Relaxed surfaces of MgNi4As2 (P42/mnm)

Miller indices refer to the conventional cell with roughly a = 7.1 Å, c = 3.6 Å. A slab's termination, or an adsorbate's site, needn't be the most stable one. Unless it was free, the lattice is the bulk crystal's, which may come from another functional.

A (211) slab (12 As, 6 Mg and 24 Ni atoms), relaxed in RPBE with the first 14 atoms held:
42
Lattice="8.1773 0 0 -3.3907 9.847 0 0 0 20.8051" pbc="T T F"
Ni 3.712 1.825 9.611
As 2.466 3.85 9.734
Ni 1.734 9.435 9.797
As 6.555 3.604 9.958
Ni 0.359 4.863 10.183
Mg 0.698 1.773 10.403
Ni 6.105 5.903 10.381
Mg 3.091 6.696 10.403
Ni 0.078 7.489 10.424
Ni -2.354 8.529 10.623
As -0.373 9.788 10.848
Ni 4.448 3.957 11.008
As 3.716 9.542 11.071
Ni 5.862 1.72 11.194
As -0.02 1.464 7.244
As 4.174 1.723 7.186
Ni 1.95 9.548 7.368
Ni 2.036 2.551 7.805
Ni 3.326 7.227 7.849
Ni -0.225 3.63 8.107
Mg 4.589 4.632 8.077
Ni 1.729 5.261 8.069
Mg -1.078 9.674 8.125
As 1.081 7.56 8.173
Ni -0.723 6.118 8.298
As 5.495 7.371 8.493
Ni 6.143 1.762 8.551
Ni 4.269 9.505 8.697
Ni 1.913 3.887 12.108
Ni 3.43 1.783 12.254
As 0.687 6.021 12.312
Ni -1.272 7.274 12.507
As 5.101 5.832 12.632
Mg -0.917 3.718 12.68
Ni 4.454 8.131 12.736
Mg 1.593 8.76 12.728
Ni -1.77 9.762 12.699
Ni 7.537 0.994 13
Ni 2.857 6.165 12.956
Ni 4.232 3.844 13.437
As 5.399 1.822 13.619
As 1.416 2.081 13.561

A (211) slab (12 As, 6 Mg and 24 Ni atoms), relaxed in RPBE with the first 23 atoms held:
42
Lattice="8.1773 0 0 -3.3907 9.847 0 0 0 20.8051" pbc="T T F"
As 4.174 1.723 5.936
As -0.02 1.464 5.994
Ni 1.95 9.548 6.118
Ni 2.036 2.551 6.555
Ni 3.326 7.227 6.599
Mg 4.589 4.632 6.827
Ni 1.729 5.261 6.819
Ni -0.225 3.63 6.857
As 1.081 7.56 6.923
Mg -1.078 9.674 6.875
Ni -0.723 6.118 7.048
As 5.495 7.371 7.243
Ni 6.143 1.762 7.301
Ni 4.269 9.505 7.447
Ni 3.712 1.825 8.361
As 2.466 3.85 8.484
Ni 1.734 9.435 8.547
As 6.555 3.604 8.708
Ni 0.359 4.863 8.933
Ni 6.105 5.903 9.131
Mg 0.698 1.773 9.153
Mg 3.091 6.696 9.153
Ni 0.078 7.489 9.174
Ni -2.313 8.528 9.249
As -0.278 9.766 9.699
Ni 4.414 4.055 9.752
As 3.733 9.589 9.751
Ni 5.713 1.74 9.936
Ni 1.877 3.909 10.872
Ni 3.351 1.831 11.029
As 0.673 6.043 11.066
Ni -1.283 7.324 11.223
Mg -0.964 3.737 11.425
As 5.112 5.869 11.4
Ni 4.444 8.147 11.4
Ni -1.863 9.815 11.368
Mg 1.716 8.743 11.513
Ni 7.453 1.018 11.697
Ni 2.854 6.163 11.69
Ni 4.228 3.882 12.176
As 1.321 2.099 12.314
As 5.343 1.845 12.371

A (211) slab with H added as an adsorbate (12 As, 1 H, 6 Mg and 24 Ni atoms), relaxed in RPBE with the first 23 atoms held:
43
Lattice="8.1773 0 0 -3.3907 9.847 0 0 0 20.8051" pbc="T T F"
As 4.174 1.723 5.936
As -0.02 1.464 5.994
Ni 1.95 9.548 6.118
Ni 2.036 2.551 6.555
Ni 3.326 7.227 6.599
Mg 4.589 4.632 6.827
Ni 1.729 5.261 6.819
Ni -0.225 3.63 6.857
As 1.081 7.56 6.923
Mg -1.078 9.674 6.875
Ni -0.723 6.118 7.048
As 5.495 7.371 7.243
Ni 6.143 1.762 7.301
Ni 4.269 9.505 7.447
Ni 3.712 1.825 8.361
As 2.466 3.85 8.484
Ni 1.734 9.435 8.547
As 6.555 3.604 8.708
Ni 0.359 4.863 8.933
Ni 6.105 5.903 9.131
Mg 0.698 1.773 9.153
Mg 3.091 6.696 9.153
Ni 0.078 7.489 9.174
Ni -2.361 8.493 9.283
Ni 4.418 4.049 9.747
As -0.326 9.772 9.655
As 3.743 9.599 9.753
Ni 5.719 1.738 9.929
Ni 1.915 3.961 10.885
Ni 3.365 1.813 11.021
As 0.662 6.036 11.059
Ni -1.295 7.306 11.225
Mg -0.948 3.754 11.422
As 5.099 5.849 11.374
Mg 1.628 8.819 11.435
Ni -1.858 9.814 11.373
Ni 4.424 8.164 11.485
Ni 7.487 1.072 11.677
Ni 2.843 6.226 11.764
Ni 4.211 3.876 12.177
As 1.36 2.115 12.313
As 5.366 1.86 12.362
H 3.114 7.726 12.411

A (211) slab with H added as an adsorbate (12 As, 1 H, 6 Mg and 24 Ni atoms), relaxed in RPBE with the first 23 atoms held:
43
Lattice="8.1773 0 0 -3.3907 9.847 0 0 0 20.8051" pbc="T T F"
As 4.174 1.723 5.936
As -0.02 1.464 5.994
Ni 1.95 9.548 6.118
Ni 2.036 2.551 6.555
Ni 3.326 7.227 6.599
Mg 4.589 4.632 6.827
Ni 1.729 5.261 6.819
Ni -0.225 3.63 6.857
As 1.081 7.56 6.923
Mg -1.078 9.674 6.875
Ni -0.723 6.118 7.048
As 5.495 7.371 7.243
Ni 6.143 1.762 7.301
Ni 4.269 9.505 7.447
Ni 3.712 1.825 8.361
As 2.466 3.85 8.484
Ni 1.734 9.435 8.547
As 6.555 3.604 8.708
Ni 0.359 4.863 8.933
Ni 6.105 5.903 9.131
Mg 0.698 1.773 9.153
Mg 3.091 6.696 9.153
Ni 0.078 7.489 9.174
Ni -2.301 8.538 9.244
Ni 4.42 4.023 9.743
As -0.278 9.765 9.702
As 3.746 9.569 9.773
Ni 5.721 1.727 9.922
Ni 1.885 3.958 10.861
Ni 3.341 1.858 10.994
As 0.665 6.06 11.069
As 5.08 5.841 11.35
Ni -1.292 7.318 11.27
Ni 1.576 0.004 11.447
Mg -0.965 3.773 11.422
Ni 4.487 8.16 11.482
Mg 1.722 8.754 11.52
Ni 7.48 1.089 11.671
Ni 2.85 6.204 11.688
Ni 4.187 3.884 12.181
As 5.346 1.863 12.341
As 1.344 2.162 12.318
H -2.139 8.424 12.254

A (211) slab with H added as an adsorbate (12 As, 1 H, 6 Mg and 24 Ni atoms), relaxed in RPBE with the first 23 atoms held:
43
Lattice="8.1773 0 0 -3.3907 9.847 0 0 0 20.8051" pbc="T T F"
As 4.174 1.723 5.936
As -0.02 1.464 5.994
Ni 1.95 9.548 6.118
Ni 2.036 2.551 6.555
Ni 3.326 7.227 6.599
Mg 4.589 4.632 6.827
Ni 1.729 5.261 6.819
Ni -0.225 3.63 6.857
As 1.081 7.56 6.923
Mg -1.078 9.674 6.875
Ni -0.723 6.118 7.048
As 5.495 7.371 7.243
Ni 6.143 1.762 7.301
Ni 4.269 9.505 7.447
Ni 3.712 1.825 8.361
As 2.466 3.85 8.484
Ni 1.734 9.435 8.547
As 6.555 3.604 8.708
Ni 0.359 4.863 8.933
Ni 6.105 5.903 9.131
Mg 0.698 1.773 9.153
Mg 3.091 6.696 9.153
Ni 0.078 7.489 9.174
Ni -2.319 8.541 9.263
As 3.722 9.591 9.736
As -0.289 9.76 9.711
Ni 4.42 4.038 9.752
Ni 5.749 1.735 9.959
Ni 1.889 3.939 10.85
Ni 3.35 1.828 11.029
As 0.679 6.05 11.067
Ni -1.275 7.314 11.216
Ni 1.555 0.004 11.449
Mg -0.944 3.718 11.431
As 5.11 5.866 11.391
Ni 4.453 8.16 11.449
Mg 1.72 8.746 11.515
Ni 2.861 6.182 11.679
Ni 7.444 0.945 11.775
Ni 4.222 3.881 12.174
As 1.375 2.189 12.34
As 5.347 1.852 12.383
H -3.207 9.464 12.399

A (211) slab with H added as an adsorbate (12 As, 1 H, 6 Mg and 24 Ni atoms), relaxed in RPBE with the first 23 atoms held:
43
Lattice="8.1773 0 0 -3.3907 9.847 0 0 0 20.8051" pbc="T T F"
As 4.174 1.723 5.936
As -0.02 1.464 5.994
Ni 1.95 9.548 6.118
Ni 2.036 2.551 6.555
Ni 3.326 7.227 6.599
Mg 4.589 4.632 6.827
Ni 1.729 5.261 6.819
Ni -0.225 3.63 6.857
As 1.081 7.56 6.923
Mg -1.078 9.674 6.875
Ni -0.723 6.118 7.048
As 5.495 7.371 7.243
Ni 6.143 1.762 7.301
Ni 4.269 9.505 7.447
Ni 3.712 1.825 8.361
As 2.466 3.85 8.484
Ni 1.734 9.435 8.547
As 6.555 3.604 8.708
Ni 0.359 4.863 8.933
Ni 6.105 5.903 9.131
Mg 0.698 1.773 9.153
Mg 3.091 6.696 9.153
Ni 0.078 7.489 9.174
Ni -2.309 8.541 9.245
As 3.722 9.581 9.73
As -0.262 9.782 9.701
Ni 4.392 4.049 9.789
Ni 5.735 1.748 9.969
Ni 1.829 3.865 10.856
Ni 3.383 1.863 11.065
As 0.625 5.983 11.084
Ni -1.302 7.3 11.202
As 5.06 5.873 11.337
Ni 4.452 8.142 11.389
Ni -1.796 9.759 11.397
Mg 1.686 8.606 11.477
Mg -0.922 3.634 11.557
Ni 2.826 6.135 11.65
Ni 7.504 0.887 11.71
Ni 4.768 3.748 12.241
As 1.332 2.05 12.293
As 5.345 1.536 12.392
H 5.898 4.037 13.205

A (211) slab with CH3 added as an adsorbate (12 As, 1 C, 3 H, 6 Mg and 24 Ni atoms), relaxed in RPBE with the first 23 atoms held:
46
Lattice="8.1773 0 0 -3.3907 9.847 0 0 0 20.8051" pbc="T T F"
As 4.174 1.723 5.936
As -0.02 1.464 5.994
Ni 1.95 9.548 6.118
Ni 2.036 2.551 6.555
Ni 3.326 7.227 6.599
Mg 4.589 4.632 6.827
Ni 1.729 5.261 6.819
Ni -0.225 3.63 6.857
As 1.081 7.56 6.923
Mg -1.078 9.674 6.875
Ni -0.723 6.118 7.048
As 5.495 7.371 7.243
Ni 6.143 1.762 7.301
Ni 4.269 9.505 7.447
Ni 3.712 1.825 8.361
As 2.466 3.85 8.484
Ni 1.734 9.435 8.547
As 6.555 3.604 8.708
Ni 0.359 4.863 8.933
Ni 6.105 5.903 9.131
Mg 0.698 1.773 9.153
Mg 3.091 6.696 9.153
Ni 0.078 7.489 9.174
Ni -2.382 8.479 9.307
Ni 4.424 4.044 9.735
As -0.328 9.769 9.665
As 3.748 9.599 9.769
Ni 5.715 1.733 9.916
Ni 1.943 4 10.878
Ni 3.37 1.831 11.009
As 0.674 6.05 11.051
Ni -1.289 7.314 11.227
As 5.086 5.877 11.342
Mg -0.945 3.803 11.416
Mg 1.648 8.784 11.409
Ni -1.862 9.842 11.372
Ni 7.509 1.146 11.644
Ni 4.401 8.199 11.551
Ni 2.838 6.264 11.827
Ni 4.208 3.905 12.164
As 5.38 1.906 12.341
As 1.378 2.151 12.314
C 3.076 7.83 13.227
H 4.019 8.259 13.627
H 2.288 8.529 13.576
H 2.909 6.893 13.808

A (211) slab with CH3 added as an adsorbate (12 As, 1 C, 3 H, 6 Mg and 24 Ni atoms), relaxed in RPBE with the first 23 atoms held:
46
Lattice="8.1773 0 0 -3.3907 9.847 0 0 0 20.8051" pbc="T T F"
As 4.174 1.723 5.936
As -0.02 1.464 5.994
Ni 1.95 9.548 6.118
Ni 2.036 2.551 6.555
Ni 3.326 7.227 6.599
Mg 4.589 4.632 6.827
Ni 1.729 5.261 6.819
Ni -0.225 3.63 6.857
As 1.081 7.56 6.923
Mg -1.078 9.674 6.875
Ni -0.723 6.118 7.048
As 5.495 7.371 7.243
Ni 6.143 1.762 7.301
Ni 4.269 9.505 7.447
Ni 3.712 1.825 8.361
As 2.466 3.85 8.484
Ni 1.734 9.435 8.547
As 6.555 3.604 8.708
Ni 0.359 4.863 8.933
Ni 6.105 5.903 9.131
Mg 0.698 1.773 9.153
Mg 3.091 6.696 9.153
Ni 0.078 7.489 9.174
Ni -2.316 8.518 9.245
As -0.283 9.774 9.705
Ni 4.409 4.008 9.823
As 3.736 9.603 9.75
Ni 5.703 1.733 9.914
Ni 1.86 3.942 10.863
Ni 3.333 1.857 11.028
As 0.726 6.106 11.051
Ni -1.298 7.287 11.212
As 5.047 5.868 11.31
Ni -1.906 9.822 11.34
Mg -0.933 3.787 11.387
Ni 4.412 8.128 11.376
Mg 1.725 8.805 11.517
Ni 7.408 1.056 11.697
Ni 2.828 6.153 12
As 5.314 1.964 12.321
As 1.291 2.093 12.291
Ni 4.064 4.005 12.34
C 3.071 5.132 13.807
H 2.09 4.761 14.122
H 3.269 6.129 14.239
H 3.854 4.478 14.272
